Relaxed crystal structures

BaSrOTe (P4/nmm), relaxed in r2SCAN+rVV10:
{"group": "P4/nmm", "origin": 2, "cell": {"a": 4.876, "c": 9.833}, "sites": [["Sr", "2a", 0.75, 0.25, 0], ["Ba", "2c", 0.25, 0.25, 0.3284], ["Te", "2c", 0.25, 0.25, 0.706], ["O", "2c", 0.25, 0.25, 0.0764]]}

Sr4O2TeSe (P4mm), relaxed in r2SCAN+rVV10:
{"group": "P4mm", "cell": {"a": 4.693, "c": 9.31}, "sites": [["Sr", "2c", 0.5, 0, 0], ["O", "1a", 0, 0, 0.084], ["Sr", "1a", 0, 0, 0.3332], ["Te", "1a", 0, 0, 0.6919], ["O", "1b", 0.5, 0.5, 0.913], ["Sr", "1b", 0.5, 0.5, 0.6583], ["Se", "1b", 0.5, 0.5, 0.3081]]}

Ba4O2TeSe (P4mm), relaxed in r2SCAN+rVV10:
{"group": "P4mm", "cell": {"a": 4.973, "c": 9.835}, "sites": [["Ba", "2c", 0.5, 0, 0], ["O", "1a", 0, 0, 0.0899], ["Ba", "1a", 0, 0, 0.3347], ["Te", "1a", 0, 0, 0.7002], ["O", "1b", 0.5, 0.5, 0.9058], ["Ba", "1b", 0.5, 0.5, 0.6563], ["Se", "1b", 0.5, 0.5, 0.2982]]}

SrCd2TeO6 (Pc), relaxed in r2SCAN+rVV10:
{"group": "Pn", "cell": {"a": 5.605, "b": 5.783, "c": 8.042, "beta": 90.15}, "sites": [["Te", "2a", 0, 0.7526, 0], ["Cd", "2a", -0.0001, 0.7492, 0.5036], ["Sr", "2a", 0.512, 0.7059, 0.2506], ["Cd", "2a", 0.4848, 0.7996, 0.7601], ["O", "2a", 0.0899, 0.8086, 0.228], ["O", "2a", 0.8804, 0.7096, 0.7741], ["O", "2a", 0.7248, 0.9393, 0.0417], ["O", "2a", 0.2819, 0.5689, 0.949], ["O", "2a", 0.1911, 0.0111, 0.9336], ["O", "2a", 0.8368, 0.4676, 0.065]]}

SrCd2TeO6 (P21), relaxed in r2SCAN+rVV10:
{"group": "P2_1", "cell": {"a": 5.608, "b": 5.752, "c": 8.072, "beta": 90.1}, "sites": [["Te", "2a", 0.7403, 0, 0.7424], ["Cd", "2a", 0.7562, 0.0037, 0.2584], ["Sr", "2a", 0.2642, 0.9535, 1.0008], ["Cd", "2a", 0.2415, 0.0469, 0.5064], ["O", "2a", 0.8371, 0.0312, 0.9719], ["O", "2a", 0.6322, 0.9383, 0.5185], ["O", "2a", 0.4647, 0.1861, 0.7882], ["O", "2a", 0.0286, 0.827, 0.6936], ["O", "2a", 0.9113, 0.283, 0.6807], ["O", "2a", 0.5651, 0.7273, 0.8044]]}

SrCd2TeO6 (P-1), relaxed in r2SCAN+rVV10:
{"group": "P-1", "cell": {"a": 5.641, "b": 5.647, "c": 8.221, "alpha": 89.68, "beta": 89.73, "gamma": 88.39}, "sites": [["Te", "1a", 0, 0, 0], ["Te", "1h", 0.5, 0.5, 0.5], ["Cd", "1b", 0, 0, 0.5], ["Cd", "1e", 0.5, 0.5, 0], ["Sr", "2i", 0.5123, 0.9713, 0.2494], ["Cd", "2i", 1.0107, 0.4783, 0.2515], ["O", "2i", 0.0529, 0.0842, 0.2261], ["O", "2i", 0.4055, 0.4839, 0.2733], ["O", "2i", 0.7022, 0.1666, 0.0052], ["O", "2i", 0.7821, 0.6675, 0.4343], ["O", "2i", 0.1649, 0.2818, 0.9306], ["O", "2i", 0.3357, 0.7978, 0.5176]]}
